Relaxed structures: P42/nmc ZrO2(001) on I4mm Pb2ZrTiO6(110) [perovskite (100)]

5 cells of ZrO2(001) on 2 of Pb2ZrTiO6(110), with [2-10] along [1-10]; the film is strained by +3.1% and +0.0% in the plane and −0.3% along its normal. The learned potential PET-MAD placed the film on the substrate, for up to three pairs of terminations. DFT then relaxed up to 6 Å on each side of the interface, with the rest of the substrate held and the rest of the film rigid, and the same atoms of each slab alone.

The strained slab of P42/nmc ZrO2(001) alone (70 O and 35 Zr atoms), relaxed in r2SCAN+rVV10:
105
Lattice="5.5953 5.7694 0 -5.9489 5.7694 0 0 0 30.72" pbc="T T F"
O -0.592 2.337 6.623
O 3.955 4.644 6.624
O 0.457 5.799 6.624
O -3.042 6.952 6.624
O 1.505 9.26 6.623
Zr -0.068 4.071 7.555
Zr -3.566 5.225 7.555
Zr 4.479 6.379 7.555
Zr 0.981 7.534 7.555
Zr -2.518 8.687 7.555
O 1.678 3.485 8.446
O -1.821 4.639 8.445
O -5.319 5.793 8.446
O 2.726 6.947 8.446
O -0.772 8.101 8.446
O -0.61 2.328 9.218
O 3.937 4.636 9.217
O 0.438 5.789 9.218
O -3.06 6.943 9.218
O 1.487 9.251 9.219
Zr 1.162 1.74 10.15
Zr -2.337 2.894 10.15
Zr 2.21 5.202 10.15
Zr -1.288 6.356 10.15
Zr -0.241 9.817 10.15
O 1.485 3.537 11.13
O -2.014 4.691 11.13
O -5.513 5.845 11.129
O 2.533 6.998 11.13
O -0.966 8.152 11.13
O -0.806 2.389 11.793
O 3.741 4.697 11.793
O 0.243 5.851 11.793
O -3.256 7.005 11.793
O 1.291 9.313 11.793
Zr -0.07 4.051 12.781
Zr -3.568 5.205 12.781
Zr 4.477 6.359 12.781
Zr 0.979 7.513 12.781
Zr -2.52 8.667 12.781
O 1.681 3.476 13.793
O -1.818 4.63 13.793
O -5.317 5.784 13.793
O 2.729 6.938 13.793
O -0.77 8.092 13.793
O -0.592 2.322 14.347
O 3.955 4.63 14.347
O 0.457 5.784 14.347
O -3.042 6.938 14.347
O 1.505 9.245 14.347
Zr 1.155 1.742 15.36
Zr -2.343 2.896 15.36
Zr 2.204 5.204 15.36
Zr -1.295 6.357 15.36
Zr -0.247 9.819 15.36
O 1.68 3.474 16.392
O -1.819 4.627 16.392
O -5.318 5.781 16.392
O 2.728 6.935 16.392
O -0.771 8.089 16.392
O -0.595 2.321 16.933
O 3.952 4.628 16.933
O 0.454 5.782 16.933
O -3.045 6.936 16.933
O 1.502 9.244 16.933
Zr -0.07 4.051 17.965
Zr -3.568 5.205 17.965
Zr 4.477 6.359 17.965
Zr 0.979 7.513 17.965
Zr -2.52 8.667 17.965
O 1.682 3.481 18.939
O -1.817 4.635 18.939
O -5.315 5.789 18.939
O 2.73 6.943 18.939
O -0.768 8.097 18.939
O -0.592 2.321 19.583
O 3.955 4.629 19.583
O 0.457 5.783 19.583
O -3.042 6.937 19.583
O 1.505 9.245 19.583
Zr 1.15 1.733 20.554
Zr -2.349 2.886 20.554
Zr 2.198 5.194 20.554
Zr -1.3 6.348 20.554
Zr -0.252 9.81 20.554
O 1.697 3.459 21.513
O -1.801 4.613 21.513
O -5.3 5.767 21.513
O 2.745 6.921 21.513
O -0.753 8.075 21.513
O -0.567 2.3 22.282
O 3.98 4.608 22.282
O 0.482 5.761 22.282
O -3.017 6.915 22.282
O 1.53 9.223 22.282
Zr -0.042 4.03 23.202
Zr -3.541 5.184 23.202
Zr 4.505 6.338 23.202
Zr 1.006 7.492 23.202
Zr -2.492 8.646 23.202
O 1.706 3.453 24.109
O -1.793 4.607 24.109
O -5.291 5.761 24.109
O 2.754 6.914 24.109
O -0.744 8.068 24.109

The interface (130 O, 20 Pb, 10 Ti and 45 Zr atoms), relaxed in r2SCAN+rVV10:
205
Lattice="5.5953 5.7694 0 -5.9489 5.7694 0 0 0 51.84" pbc="T T F"
O 0.216 2.483 6.82
O -2.659 5.479 6.828
O 3.113 5.479 6.828
O 0.039 8.253 6.82
O -2.594 2.519 6.906
Zr -4.258 4.131 6.903
Zr 1.514 4.131 6.903
O 0.097 5.491 6.884
O -2.771 8.288 6.906
O -0.08 11.26 6.884
Ti -1.272 1.241 7.003
Ti -1.449 7.011 7.003
Pb -1.467 4.229 8.671
Pb -4.43 7.129 8.696
Pb 1.342 7.129 8.696
Pb -1.644 9.998 8.671
O -1.112 1.079 8.798
O -1.289 6.848 8.798
O 1.671 3.965 8.851
O 1.494 9.734 8.851
O -2.873 8.36 10.831
O 2.899 8.36 10.831
O 0.354 2.541 10.869
Ti 1.515 4.126 10.871
O -2.693 5.32 10.865
O 3.079 5.32 10.865
O -5.551 5.396 10.854
O 0.221 5.396 10.854
Zr -1.466 7.015 10.88
Zr 4.306 7.015 10.88
O 0.177 8.31 10.869
Ti 1.338 9.896 10.871
O -4.056 3.934 12.796
O 1.716 3.933 12.796
O -1.081 1.049 12.914
Pb -1.526 4.279 12.855
O -1.258 6.818 12.914
Pb -4.501 7.164 12.855
Pb 1.271 7.164 12.855
Pb -1.703 10.049 12.855
Ti -1.277 1.239 14.864
O 0.276 2.449 14.864
O -2.594 2.515 14.864
Zr -4.265 4.136 14.864
Zr 1.508 4.136 14.864
O -2.616 5.418 14.864
O 3.156 5.418 14.864
O -5.667 5.496 14.864
O 0.105 5.496 14.864
Ti -1.454 7.008 14.864
O 0.1 8.218 14.864
O -2.77 8.285 14.864
O -1.081 1.049 16.814
O -1.258 6.818 16.814
O -4.056 3.934 16.932
O 1.716 3.933 16.932
Pb -1.526 4.279 16.873
Pb -4.501 7.164 16.873
Pb 1.271 7.164 16.873
Pb -1.703 10.049 16.873
Zr -1.29 1.251 18.882
O 0.358 2.534 18.882
O -2.692 2.611 18.882
Ti -4.252 4.124 18.882
Ti 1.52 4.124 18.882
O -2.698 5.334 18.882
O 3.074 5.334 18.882
O -5.568 5.4 18.882
O 0.204 5.4 18.882
Zr -1.467 7.021 18.882
O 0.182 8.303 18.882
O -2.869 8.38 18.882
O 1.719 3.916 20.831
Pb 1.333 7.204 20.842
Pb -1.641 10.053 20.82
O -1.028 1.004 20.944
Pb -1.495 4.298 20.859
Pb -4.42 7.192 20.853
O 1.477 9.714 20.853
O -1.286 6.793 20.959
O 2.766 8.061 22.738
O -2.446 5.187 22.842
O 3.367 5.228 22.785
O -3.036 7.998 22.846
Ti -1.24 1.318 22.912
Zr 1.54 4.185 22.909
O 0.055 2.686 22.955
Zr -4.233 4.151 22.958
O 0.26 5.703 22.988
Ti -1.385 7.016 22.958
O -0.166 8.448 22.986
O -5.471 5.703 23.165
Pb 4.369 4.577 24.785
O -1.682 6.723 24.826
O 4.021 6.853 24.771
Pb 1.695 7.224 24.827
Pb -3.983 7.372 24.836
O -3.729 3.748 24.943
O 2.092 3.925 24.852
Pb -1.475 4.414 24.861
O 0.037 0.195 27.492
O 1.001 3.656 27.538
O -2.333 4.831 27.487
O 2.13 7.117 27.513
O -1.354 8.326 27.488
Zr 0.555 1.916 28.44
Zr -2.917 3.124 28.405
Zr 1.606 5.364 28.444
Zr -1.854 6.615 28.391
Zr -0.814 10.034 28.434
O -1.207 2.466 29.331
O 3.362 4.78 29.319
O -0.146 5.955 29.319
O -3.619 7.11 29.293
O 0.929 9.409 29.31
O 0.056 0.147 30.088
O 1.094 3.613 30.105
O -2.412 4.724 30.079
O 2.131 7.029 30.096
O -1.347 8.213 30.081
Zr 2.827 3.008 31.024
Zr -0.693 4.158 31.021
Zr -4.169 5.303 31.027
Zr 3.861 6.473 31.02
Zr 0.37 7.608 31.023
O -1.04 2.383 32.017
O 3.516 4.691 32.009
O -0.001 5.836 32.017
O -3.484 6.993 31.999
O 1.052 9.297 32.009
O -2.255 4.676 32.649
O 1.274 3.514 32.662
O -5.729 5.824 32.657
O 2.305 6.981 32.655
O -1.2 8.136 32.652
Zr 0.608 1.828 33.65
Zr -2.89 2.982 33.65
Zr 1.656 5.289 33.65
Zr -1.842 6.443 33.65
Zr -0.794 9.905 33.65
O -1.14 2.407 34.662
O 3.407 4.714 34.662
O -0.092 5.868 34.662
O -3.59 7.022 34.662
O 0.957 9.33 34.662
O 0.086 0.099 35.215
O 1.134 3.56 35.215
O -2.364 4.714 35.215
O 2.183 7.022 35.215
O -1.316 8.176 35.215
Zr 2.881 2.98 36.229
Zr -0.617 4.134 36.229
Zr -4.116 5.288 36.229
Zr 3.93 6.442 36.229
Zr 0.431 7.596 36.229
O -1.141 2.404 37.261
O 3.406 4.712 37.261
O -0.093 5.866 37.261
O -3.592 7.02 37.261
O 0.955 9.327 37.261
O 0.083 0.097 37.802
O 1.131 3.559 37.802
O -2.367 4.713 37.802
O 2.18 7.02 37.802
O -1.319 8.174 37.802
Zr 0.608 1.828 38.834
Zr -2.89 2.982 38.834
Zr 1.656 5.289 38.834
Zr -1.842 6.443 38.834
Zr -0.794 9.905 38.834
O -1.139 2.412 39.808
O 3.408 4.72 39.808
O -0.091 5.873 39.808
O -3.589 7.027 39.808
O 0.958 9.335 39.808
O 0.086 0.098 40.452
O 1.134 3.56 40.452
O -2.364 4.714 40.452
O 2.183 7.021 40.452
O -1.316 8.175 40.452
Zr 2.876 2.971 41.423
Zr -0.622 4.125 41.423
Zr -4.121 5.279 41.423
Zr 3.924 6.433 41.423
Zr 0.426 7.587 41.423
O -1.124 2.39 42.382
O 3.423 4.697 42.382
O -0.075 5.851 42.382
O -3.574 7.005 42.382
O 0.973 9.313 42.382
O 1.159 3.538 43.151
O -2.339 4.692 43.151
O -5.838 5.846 43.151
O 2.208 7 43.151
O -1.291 8.154 43.151
Zr 0.636 1.807 44.071
Zr -2.863 2.961 44.071
Zr 1.684 5.269 44.071
Zr -1.815 6.422 44.071
Zr -0.766 9.884 44.071
O -1.115 2.384 44.978
O 3.432 4.691 44.978
O -0.067 5.845 44.978
O -3.565 6.999 44.978
O 0.982 9.307 44.978
